Relaxed structures from a DFT study of these cases:
- Sn on In's site with added H near the interface of amorphous Al2O3 on amorphous In3GaZn2O8
- Sn on In's site near the interface of amorphous Al2O3 on amorphous In3GaZn2O8

They can include metastable forms and reference structures, such as a clean host or a free molecule. Learned potentials proposed many of the starting structures, and made any amorphous part.

A periodic cell (Al52Ga10In29O158SnZn20, charge +1), relaxed in r2SCAN:
270
Lattice="11 0 0 0 11 0 0 0 26.1985" pbc="T T T"
O 0.336 10.069 0.213
O 7.533 9.461 0.261
In 8.254 3.506 0.38
In 2.547 3.744 0.638
O 5.552 7.151 0.643
Zn 6.912 0.224 0.8
Zn 3.581 0.342 0.767
O 9.223 5.175 1.019
Ga 5.732 5.258 1.055
In 3.474 7.449 1.101
In 9.395 9.111 1.084
O 5.974 3.183 1.169
O 1.323 7.731 1.17
O 3.851 5.212 1.424
In 0.085 6.035 1.413
Zn 0.032 2.43 1.626
O 9.161 2.242 1.736
O 3.275 9.679 1.741
O 3.298 2.038 1.92
Zn 1.338 9.713 1.954
O 1.032 3.98 2.28
O 9.442 7.495 2.425
O 5.869 0.103 2.45
O 0.866 0.797 2.567
O 8.87 10.515 2.589
Zn 8.452 5.73 2.711
In 5.333 2.109 2.808
O 6.519 5.626 2.778
O 3.945 7.266 3.174
Zn 4.119 5.185 3.413
Ga 10.342 0.103 3.514
Ga 2.341 1.546 3.469
Zn 8.845 2.728 3.55
O 0.569 6.519 3.638
O 0.259 9.446 3.645
In 4.291 9.459 3.562
O 7.148 1.927 4.019
O 9.423 4.507 4.029
Ga 10.197 7.749 4.13
In 7.287 10.678 4.142
O 4.716 3.529 4.216
O 6.148 8.935 4.245
O 3.575 0.386 4.274
In 0.637 4.441 4.32
Zn 2.319 7.128 4.292
O 10.054 1.516 4.616
In 6.408 6.895 4.575
O 2.657 5.293 4.829
O 1.765 2.575 4.889
O 8.536 7.151 5.033
O 2.978 8.716 5.241
Zn 1.203 9.488 5.373
In 6.308 2.934 5.646
O 8.857 10.169 5.569
O 6.847 5.016 5.705
O 10.852 8.118 5.919
Zn 4.317 0.501 6.039
O 6.385 0.429 6.107
In 8.955 5.039 6.06
In 3.144 3.874 6.171
O 0.096 4.841 6.329
O 5.209 6.975 6.323
In 9.129 1.063 6.455
Zn 1.157 1.569 6.508
O 4.521 2.364 6.613
O 8.139 2.964 6.764
In 8.87 8.437 6.854
O 1.332 10.643 6.866
Zn 0.39 6.578 7.066
In 3.889 8.264 7.149
Zn 5.861 5.495 7.348
O 10.622 1.806 7.607
O 4.386 10.323 7.638
O 2.098 2.846 7.704
O 9.349 6.469 7.663
O 1.799 7.767 7.878
O 7.156 8.841 8.04
Sn 6.412 10.775 8.046
O 4.177 4.707 8.081
Ga 0.941 9.483 8.208
O 8.296 0.49 8.352
In 3.962 2.549 8.695
O 10.176 9.19 8.78
O 5.942 1.673 8.855
In 7.771 2.805 8.857
O 6.835 4.814 8.931
In 0.385 3.028 9.08
Zn 8.65 5.608 9.254
O 4.379 8.075 9.276
O 9.466 3.863 9.666
Zn 2.269 7.494 9.818
O 1.778 9.662 9.857
In 3.905 10.113 9.914
O 3.223 1.078 9.982
In 6.563 8.207 10.024
In 9.305 0.068 10.117
In 4.825 5.183 10.069
O 6.063 10.285 10.094
Ga 10.162 8.059 10.329
O 10.825 1.391 10.429
O 1.868 3.724 10.365
O 8.496 7.219 10.396
O 0.517 6.888 10.588
Zn 1.459 0.453 10.677
O 4.653 3.211 10.692
O 7.957 1.671 10.806
Zn 5.973 1.628 10.921
O 3.207 6.309 11.043
O 6.018 6.467 11.174
O 9.852 9.523 11.495
Ga 3.012 2.733 11.566
In 9.269 2.902 11.833
In 1.441 5.294 11.83
O 3.723 9.542 12.016
Zn 7.907 6.331 12.121
O 2.102 1.284 12.324
In 4.49 7.473 12.296
O 10.863 3.989 12.394
O 7.958 4.479 12.544
O 6.262 8.634 12.549
O 5.293 1.244 12.676
O 2.931 4.082 12.821
Zn 5.461 10.365 12.848
O 10.007 1.383 13.289
Ga 9.907 8.968 13.279
O 8.68 7.565 13.446
Ga 0.827 1.429 13.604
In 2.432 9.46 13.647
O 0.607 8.366 13.697
O 0.911 5.658 13.987
O 3.404 7.532 13.992
Al 10.954 4.218 14.124
Ga 5.872 2.075 14.193
O 5.678 3.914 14.207
Al 7.537 4.207 14.245
O 7.688 2.401 14.443
Zn 3.833 4.483 14.372
In 7.114 8.484 14.536
O 1.292 10.941 14.577
O 0.925 2.88 14.721
O 6.304 10.412 14.664
O 9.386 9.914 14.798
Al 0.734 7.08 14.923
O 9.423 4.504 14.958
In 9.125 1.069 15.206
O 7.268 5.709 15.307
O 3.046 9.382 15.708
O 10.187 7.245 15.821
Al 3.626 7.633 15.849
O 5.223 1.567 15.903
O 4.034 5.767 15.893
Al 8.957 5.955 15.921
O 5.606 7.68 15.908
O 1.903 6.884 16.197
Al 6.116 0.053 16.276
O 2.993 3.526 16.268
Al 9.745 8.95 16.29
Al 1.804 10.52 16.275
Al 5.761 5.847 16.362
Al 1.209 2.643 16.485
O 8.058 8.461 16.594
O 10.369 2.061 16.671
Al 2.353 5.193 16.686
O 7.8 0.39 16.773
O 2.037 1.144 16.874
Al 4.522 2.864 16.943
O 0.261 9.714 16.93
O 0.625 4.312 17.026
O 5.728 4.173 17.189
Al 9.76 3.566 17.407
O 5.471 9.842 17.383
O 8.865 5.144 17.491
Al 6.52 8.276 17.469
O 8.021 2.873 17.828
O 6.6 6.41 17.941
O 3.834 7.752 17.851
Al 7.246 4.449 18.099
O 2.567 10.257 18.206
Al 7.892 1.215 18.337
Al 4.066 9.405 18.344
O 4.189 2.034 18.442
O 2.525 5.307 18.439
Al 2.521 1.139 18.708
Al 0.806 9.621 18.672
O 1.406 2.58 18.81
Al 2.688 6.966 18.944
Al 1.088 4.378 19.086
O 6.444 0.608 19.164
O 10.171 3.496 19.193
O 1.304 8.003 19.157
O 6.799 8.558 19.231
O 10.127 9.098 19.278
O 9.306 0.883 19.359
Al 10.863 1.855 19.544
O 0.011 5.757 19.45
O 0.766 0.211 19.562
Al 7.184 6.824 19.674
O 7.472 4.757 19.855
Al 10.638 7.445 19.911
Al 5.05 1.563 19.958
Al 9.405 5.047 19.97
O 8.894 6.819 20.032
O 4.503 9.38 20.137
Al 6.352 10.009 20.284
Al 9.45 10.359 20.267
O 3.329 0.899 20.394
O 3.401 6.797 20.546
O 1.814 4.324 20.899
O 5.903 6.416 20.86
O 5.879 2.861 20.957
O 7.941 10.223 21.074
O 0.41 1.91 21.283
Al 6.102 4.664 21.311
Al 4.793 7.788 21.291
O 5.54 0.389 21.391
Al 0.922 0.196 21.466
Al 3.767 10.506 21.482
Al 2.913 5.513 21.643
O 0.123 7.438 21.626
O 2.053 9.838 21.557
O 9.797 4.646 21.651
O 10.38 10.41 21.746
O 6.131 8.806 21.972
Al 1.349 3.104 22.088
O 4.334 4.595 22.211
Al 6.46 1.71 22.287
Al 1.671 8.161 22.394
Al 0.084 5.765 22.539
O 3.595 8.271 22.588
O 8.13 2.27 22.685
Al 7.526 9.572 22.659
O 7.149 4.85 22.826
O 1.861 6.312 22.811
O 2.74 2.413 23.001
Al 8.769 4.048 22.964
O 0.621 4.051 23.336
O 3.95 10.914 23.304
O 0.979 0.421 23.447
Al 10.417 9.994 23.44
Al 4.11 3.411 23.516
O 8.943 8.894 23.484
O 7.012 0.077 23.592
O 5.555 2.392 23.69
O 9.831 5.897 23.81
Al 2.617 0.863 23.883
O 0.711 8.804 23.87
O 4.966 6.422 24.115
Al 8.46 1.432 24.248
Al 6.517 5.747 24.241
Al 4.103 7.893 24.215
Al 9.216 7.377 24.437
Al 5.378 10.788 24.356
O 9.791 0.306 24.581
O 9.299 3.363 24.596
O 5.347 9.084 24.827
O 7.519 7.096 24.857
Al 0.024 3.869 24.959
O 3.978 3.387 25.303
Al 0.491 0.617 25.362
O 2.781 8.042 25.357
O 2.313 0.644 25.565
Al 5.655 2.586 25.599
O 6.558 4.583 25.582
Al 0.987 8.406 25.63
O 7.425 1.772 25.664
O 5.157 0.754 25.838
O 10.23 7.768 25.826
Al 6.512 8.196 25.834
O 0.405 2.342 25.868
O 0.991 4.955 25.974

A periodic cell (Al52Ga10In29O158SnZn20, charge +1), relaxed in HSE06:
270
Lattice="11 0 0 0 11 0 0 0 26.1985" pbc="T T T"
O 0.331 10.06 0.212
O 7.538 9.46 0.261
In 8.262 3.516 0.385
O 5.545 7.179 0.634
In 2.582 3.752 0.659
Zn 6.915 0.223 0.785
Zn 3.591 0.344 0.763
O 9.246 5.164 1.036
Ga 5.747 5.294 1.054
In 3.475 7.463 1.095
O 1.323 7.712 1.147
In 9.389 9.094 1.076
O 5.999 3.192 1.16
O 3.873 5.221 1.425
In 0.101 6.017 1.406
Zn 0.051 2.416 1.619
O 9.176 2.26 1.734
O 3.278 9.68 1.752
O 3.315 2.035 1.93
Zn 1.339 9.71 1.947
O 1.054 3.969 2.285
O 5.889 0.122 2.447
O 9.467 7.494 2.412
O 0.879 0.795 2.584
O 8.886 10.493 2.594
Zn 8.47 5.73 2.721
In 5.367 2.115 2.786
O 6.53 5.668 2.775
O 3.928 7.272 3.159
Zn 4.129 5.173 3.417
Ga 10.352 0.09 3.513
Ga 2.361 1.538 3.48
Zn 8.863 2.701 3.557
O 0.579 6.501 3.625
O 0.274 9.44 3.647
In 4.273 9.444 3.573
O 7.157 1.916 4.032
O 9.431 4.49 4.037
Ga 10.218 7.742 4.111
In 7.292 10.675 4.137
O 4.749 3.51 4.19
O 6.136 8.946 4.235
O 3.566 0.359 4.294
In 0.647 4.436 4.313
Zn 2.329 7.101 4.296
O 10.052 1.483 4.628
In 6.428 6.914 4.583
O 2.677 5.266 4.841
O 1.776 2.571 4.894
O 8.544 7.154 5.009
O 2.968 8.697 5.248
Zn 1.203 9.482 5.391
In 6.311 2.95 5.626
O 8.84 10.175 5.581
O 6.862 5.022 5.702
O 10.845 8.108 5.902
Zn 4.359 0.512 6.038
O 6.408 0.434 6.13
In 8.965 5.024 6.05
In 3.116 3.861 6.205
O 0.102 4.855 6.301
O 5.21 6.973 6.309
In 9.112 1.061 6.466
Zn 1.135 1.576 6.519
O 4.536 2.385 6.614
O 8.11 2.956 6.772
In 8.882 8.428 6.824
O 1.268 10.645 6.881
Zn 0.378 6.582 7.063
In 3.892 8.26 7.133
Zn 5.853 5.482 7.336
O 10.585 1.911 7.56
O 9.332 6.452 7.642
O 4.416 10.305 7.627
O 2.107 2.821 7.736
O 1.794 7.767 7.872
O 7.165 8.836 7.975
O 4.172 4.694 8.085
Sn 6.43 10.768 8.051
Ga 0.934 9.475 8.224
O 8.305 0.485 8.384
In 3.979 2.522 8.695
O 10.178 9.168 8.787
O 5.954 1.657 8.892
In 7.767 2.808 8.859
O 6.822 4.812 8.932
In 0.366 3.006 9.103
Zn 8.646 5.598 9.248
O 4.388 8.051 9.229
O 9.45 3.851 9.688
Zn 2.226 7.507 9.821
In 6.544 8.142 9.891
O 1.808 9.639 9.852
In 3.935 10.079 9.905
O 3.27 1.032 9.953
In 4.779 5.202 10.058
O 6.088 10.203 10.068
In 9.285 0.091 10.168
Ga 10.126 8.072 10.337
O 10.867 1.329 10.37
O 1.814 3.767 10.377
O 8.469 7.216 10.385
O 0.48 6.905 10.614
Zn 1.52 0.451 10.67
O 4.604 3.234 10.689
O 7.961 1.702 10.832
Zn 5.956 1.675 10.946
O 3.182 6.337 11.039
O 5.978 6.502 11.133
O 9.815 9.527 11.511
Ga 2.965 2.823 11.579
In 1.396 5.336 11.844
In 9.217 2.956 11.882
O 3.715 9.546 12.025
Zn 7.853 6.399 12.143
O 2.1 1.355 12.305
In 4.468 7.482 12.299
O 10.845 3.991 12.415
O 7.937 4.535 12.582
O 5.346 1.231 12.699
O 6.212 8.583 12.671
O 2.919 4.165 12.826
Zn 5.467 10.349 12.884
O 10.018 1.415 13.301
Ga 9.895 8.985 13.302
O 8.663 7.602 13.478
Ga 0.838 1.457 13.604
O 0.598 8.393 13.725
In 2.437 9.444 13.668
O 0.861 5.692 13.975
O 3.399 7.534 14.005
Al 10.945 4.232 14.142
Ga 5.896 2.063 14.221
O 5.676 3.9 14.236
Al 7.524 4.225 14.276
O 7.706 2.421 14.444
Zn 3.836 4.476 14.397
In 7.1 8.499 14.587
O 1.343 10.971 14.564
O 0.938 2.905 14.729
O 6.329 10.442 14.7
O 9.408 9.949 14.82
Al 0.722 7.096 14.939
O 9.422 4.516 14.988
In 9.134 1.093 15.216
O 7.266 5.713 15.344
O 3.041 9.381 15.722
O 10.179 7.265 15.842
O 5.244 1.58 15.932
O 4.038 5.778 15.918
Al 8.957 5.967 15.942
Al 3.62 7.634 15.864
O 5.606 7.686 15.944
O 1.899 6.875 16.198
Al 6.138 0.07 16.312
O 3.008 3.538 16.277
Al 9.747 8.973 16.302
Al 1.812 10.537 16.276
Al 5.76 5.861 16.397
Al 1.212 2.658 16.494
O 8.058 8.49 16.611
O 10.373 2.087 16.667
Al 2.362 5.2 16.708
O 7.819 0.421 16.791
O 2.037 1.16 16.883
O 0.271 9.731 16.933
Al 4.535 2.879 16.962
O 0.639 4.323 17.038
O 5.734 4.189 17.218
Al 9.77 3.584 17.418
O 5.48 9.853 17.402
O 8.881 5.162 17.514
Al 6.524 8.286 17.492
O 8.036 2.898 17.845
O 3.825 7.764 17.863
O 6.613 6.421 17.961
Al 7.259 4.472 18.115
O 2.573 10.277 18.21
Al 4.066 9.416 18.348
Al 7.905 1.243 18.352
O 4.194 2.049 18.455
O 2.527 5.32 18.457
Al 2.53 1.154 18.715
Al 0.815 9.638 18.674
O 1.415 2.592 18.82
Al 2.687 6.979 18.959
Al 1.089 4.39 19.096
O 6.454 0.631 19.166
O 10.191 3.513 19.199
O 1.309 8.022 19.166
O 6.795 8.562 19.248
O 10.136 9.115 19.277
O 9.321 0.905 19.365
O 0.021 5.775 19.456
O 0.772 0.223 19.569
Al 10.878 1.871 19.555
Al 7.192 6.832 19.694
O 7.481 4.779 19.869
Al 10.645 7.462 19.915
Al 5.06 1.578 19.969
Al 9.415 5.067 19.968
O 8.904 6.835 20.033
O 4.505 9.396 20.139
Al 6.355 10.025 20.287
Al 9.464 10.377 20.264
O 3.338 0.913 20.398
O 3.41 6.807 20.554
O 1.819 4.34 20.913
O 5.91 6.428 20.879
O 5.886 2.878 20.97
O 7.951 10.238 21.062
O 0.428 1.921 21.289
Al 6.111 4.677 21.331
Al 4.801 7.805 21.293
O 5.551 0.41 21.389
Al 0.931 0.206 21.471
Al 3.775 10.521 21.479
O 9.812 4.658 21.643
O 0.13 7.452 21.627
O 2.063 9.852 21.563
Al 2.92 5.527 21.655
O 10.387 10.425 21.744
O 6.134 8.835 21.963
Al 1.353 3.121 22.096
O 4.336 4.607 22.231
Al 6.479 1.728 22.298
Al 1.675 8.174 22.394
Al 0.085 5.777 22.529
O 3.598 8.28 22.589
Al 7.53 9.602 22.647
O 8.139 2.312 22.698
O 7.154 4.872 22.842
O 1.857 6.326 22.813
O 2.737 2.432 23.021
Al 8.796 4.114 22.989
O 0.615 4.064 23.341
O 3.958 10.935 23.293
O 0.986 0.429 23.444
Al 10.415 10.002 23.433
Al 4.117 3.416 23.526
O 8.94 8.911 23.47
O 7.016 0.102 23.574
O 5.559 2.399 23.697
O 9.789 5.904 23.77
Al 2.621 0.869 23.88
O 0.71 8.815 23.866
O 4.973 6.452 24.123
Al 8.493 1.482 24.248
Al 6.517 5.769 24.249
Al 4.106 7.918 24.216
Al 5.389 10.816 24.338
Al 9.21 7.393 24.416
O 9.798 0.318 24.568
O 9.319 3.373 24.609
O 7.519 7.121 24.85
O 5.35 9.113 24.816
Al 0.055 3.83 24.968
O 3.993 3.39 25.314
Al 0.501 0.597 25.351
O 2.785 8.059 25.357
O 2.321 0.618 25.556
Al 5.669 2.589 25.6
O 6.575 4.622 25.6
Al 0.983 8.41 25.623
O 7.439 1.791 25.655
O 5.171 0.762 25.834
O 10.226 7.774 25.801
Al 6.506 8.214 25.819
O 0.416 2.311 25.865
O 1.007 4.917 25.987

A periodic cell (Al52Ga10In29O158SnZn20, net moment 1 μB), relaxed in HSE06:
270
Lattice="11 0 0 0 11 0 0 0 26.1985" pbc="T T T"
O 7.542 9.468 0.243
O 0.336 10.062 0.198
In 8.24 3.527 0.402
O 5.531 7.185 0.612
In 2.582 3.75 0.662
Zn 6.938 0.235 0.787
Zn 3.599 0.345 0.767
O 9.248 5.172 1.016
Ga 5.74 5.303 1.048
O 5.998 3.189 1.146
In 3.463 7.469 1.093
O 1.311 7.712 1.134
In 9.389 9.093 1.076
O 3.869 5.226 1.413
In 0.109 6.005 1.421
Zn 0.044 2.409 1.625
O 9.167 2.265 1.728
O 3.275 9.678 1.742
O 3.307 2.037 1.921
Zn 1.336 9.717 1.947
O 1.046 3.97 2.275
O 5.889 0.134 2.424
O 9.47 7.492 2.402
O 0.873 0.791 2.578
O 8.882 10.503 2.574
Zn 8.473 5.733 2.715
In 5.364 2.119 2.784
O 6.534 5.67 2.751
O 3.913 7.27 3.151
Zn 4.128 5.183 3.416
Ga 10.341 0.082 3.521
Ga 2.356 1.537 3.479
Zn 8.858 2.704 3.559
O 0.577 6.495 3.614
O 0.268 9.436 3.64
In 4.26 9.437 3.579
O 7.153 1.92 4.026
O 9.432 4.495 4.026
Ga 10.217 7.737 4.109
In 7.28 10.68 4.134
O 4.752 3.521 4.174
O 6.139 8.94 4.197
O 3.568 0.361 4.281
In 0.646 4.429 4.316
Zn 2.322 7.101 4.309
O 10.057 1.494 4.618
In 6.43 6.913 4.583
O 2.67 5.264 4.832
O 1.776 2.572 4.891
O 8.547 7.153 4.998
O 2.963 8.7 5.244
Zn 1.197 9.482 5.393
In 6.304 2.956 5.623
O 8.852 10.179 5.555
O 6.859 5.028 5.697
O 10.85 8.101 5.896
Zn 4.348 0.515 6.037
O 6.396 0.423 6.115
In 8.963 5.02 6.05
In 3.111 3.881 6.221
O 0.101 4.851 6.302
O 5.202 6.982 6.303
In 9.115 1.065 6.458
Zn 1.144 1.573 6.519
O 4.528 2.39 6.604
O 8.113 2.961 6.761
In 8.882 8.433 6.817
O 1.27 10.642 6.883
Zn 0.373 6.578 7.075
In 3.885 8.264 7.144
Zn 5.854 5.498 7.337
O 10.591 1.897 7.561
O 9.333 6.456 7.638
O 4.401 10.316 7.638
O 2.106 2.821 7.74
O 1.787 7.765 7.883
O 7.163 8.84 7.966
Sn 6.424 10.771 8.048
O 4.172 4.696 8.085
Ga 0.935 9.475 8.232
O 8.3 0.497 8.372
In 3.982 2.526 8.695
O 10.177 9.174 8.801
O 5.947 1.66 8.887
In 7.767 2.809 8.852
O 6.824 4.816 8.932
In 0.366 3.009 9.096
Zn 8.647 5.604 9.244
O 4.379 8.056 9.249
O 9.454 3.855 9.691
Zn 2.244 7.5 9.827
In 6.551 8.143 9.888
O 1.805 9.653 9.862
In 3.93 10.098 9.911
O 3.255 1.061 9.984
In 4.8 5.203 10.06
O 6.085 10.209 10.075
In 9.275 0.074 10.159
Ga 10.141 8.066 10.347
O 10.838 1.349 10.394
O 1.815 3.752 10.384
O 8.485 7.21 10.398
O 0.501 6.904 10.635
Zn 1.49 0.452 10.675
O 4.618 3.236 10.696
O 7.957 1.701 10.833
Zn 5.964 1.686 10.949
O 3.194 6.323 11.056
O 5.994 6.499 11.157
O 9.839 9.519 11.529
Ga 2.973 2.789 11.563
In 1.41 5.319 11.846
In 9.246 2.949 11.851
O 3.718 9.551 12.037
Zn 7.859 6.383 12.144
O 2.092 1.333 12.317
In 4.476 7.49 12.295
O 10.849 3.997 12.434
O 7.965 4.521 12.608
O 5.345 1.238 12.708
O 6.216 8.594 12.686
O 2.912 4.123 12.832
Zn 5.473 10.356 12.877
O 10.018 1.422 13.321
Ga 9.901 8.966 13.307
O 8.669 7.582 13.5
Ga 0.838 1.451 13.615
In 2.436 9.443 13.669
O 0.603 8.384 13.75
O 0.883 5.674 14.008
O 3.406 7.534 14.01
Ga 5.896 2.058 14.232
Al 10.952 4.222 14.159
O 5.682 3.898 14.251
Al 7.533 4.211 14.29
Zn 3.844 4.479 14.377
O 7.701 2.414 14.489
In 7.107 8.505 14.586
O 1.337 10.961 14.577
O 0.939 2.893 14.748
O 6.336 10.449 14.708
O 9.408 9.937 14.826
O 9.441 4.497 15.037
Al 0.731 7.086 14.955
In 9.141 1.084 15.223
O 7.274 5.695 15.364
O 3.046 9.379 15.732
O 5.244 1.576 15.947
O 4.04 5.769 15.912
O 10.189 7.256 15.863
Al 3.626 7.631 15.859
O 5.611 7.678 15.945
Al 8.961 5.967 15.959
O 1.909 6.877 16.217
Al 6.144 0.069 16.32
O 3.006 3.53 16.294
Al 9.751 8.965 16.305
Al 1.812 10.53 16.278
Al 5.76 5.852 16.396
Al 1.218 2.651 16.511
O 8.063 8.477 16.618
O 10.38 2.075 16.689
Al 2.37 5.195 16.706
O 7.827 0.411 16.802
O 2.043 1.149 16.892
O 0.272 9.727 16.941
Al 4.533 2.874 16.971
O 0.642 4.322 17.047
O 5.728 4.186 17.232
Al 9.771 3.588 17.401
O 5.484 9.848 17.404
O 8.884 5.17 17.539
Al 6.525 8.278 17.491
O 8.035 2.9 17.838
O 3.834 7.758 17.866
O 6.61 6.415 17.965
Al 7.257 4.471 18.117
O 2.575 10.27 18.221
Al 4.068 9.411 18.344
Al 7.907 1.246 18.353
O 4.192 2.045 18.466
O 2.531 5.317 18.458
Al 2.529 1.148 18.721
Al 0.817 9.638 18.679
O 1.418 2.591 18.816
Al 2.686 6.977 18.954
Al 1.085 4.39 19.085
O 6.454 0.632 19.163
O 10.191 3.514 19.191
O 1.308 8.019 19.166
O 6.794 8.558 19.246
O 10.137 9.117 19.283
O 9.319 0.91 19.37
O 0.021 5.778 19.449
Al 10.877 1.873 19.547
O 0.771 0.226 19.567
Al 7.189 6.83 19.694
O 7.478 4.774 19.872
Al 10.642 7.462 19.912
Al 5.059 1.574 19.976
Al 9.415 5.067 19.952
O 8.902 6.835 20.029
O 4.503 9.393 20.136
Al 6.352 10.022 20.283
Al 9.463 10.382 20.266
O 3.33 0.911 20.407
O 3.406 6.808 20.552
O 1.811 4.343 20.91
O 5.906 6.423 20.875
O 5.89 2.87 20.974
O 7.948 10.239 21.057
O 0.425 1.926 21.283
Al 6.111 4.67 21.328
Al 4.799 7.801 21.292
O 5.547 0.403 21.382
Al 0.932 0.212 21.472
Al 3.77 10.513 21.479
O 9.813 4.662 21.63
Al 2.916 5.527 21.65
O 0.125 7.453 21.624
O 2.055 9.848 21.552
O 10.386 10.434 21.744
O 6.136 8.829 21.955
Al 1.346 3.126 22.095
O 4.333 4.603 22.218
Al 6.487 1.712 22.307
Al 1.67 8.178 22.39
Al 0.08 5.78 22.52
O 3.595 8.291 22.582
Al 7.522 9.609 22.644
O 8.144 2.323 22.694
O 7.151 4.879 22.837
O 1.854 6.328 22.806
O 2.733 2.442 23.017
Al 8.799 4.136 22.985
O 0.603 4.068 23.339
O 3.953 10.94 23.288
O 0.994 0.436 23.434
Al 10.409 10.009 23.432
Al 4.118 3.42 23.522
O 8.934 8.918 23.461
O 6.996 0.107 23.553
O 5.558 2.403 23.69
O 9.768 5.907 23.751
Al 2.624 0.881 23.878
O 0.706 8.822 23.856
O 4.963 6.453 24.092
Al 6.508 5.777 24.241
Al 4.101 7.921 24.211
Al 8.532 1.537 24.256
Al 5.384 10.818 24.334
Al 9.199 7.398 24.407
O 9.803 0.333 24.559
O 9.319 3.375 24.603
O 7.508 7.131 24.836
O 5.346 9.115 24.806
Al 0.055 3.83 24.973
O 3.991 3.393 25.305
O 2.777 8.059 25.345
Al 0.508 0.597 25.352
O 2.327 0.628 25.552
O 7.443 1.8 25.643
Al 5.666 2.585 25.593
O 6.569 4.634 25.592
Al 0.977 8.411 25.617
O 5.17 0.765 25.823
O 10.217 7.787 25.782
Al 6.503 8.225 25.816
O 0.41 2.309 25.861
O 1.01 4.919 25.979
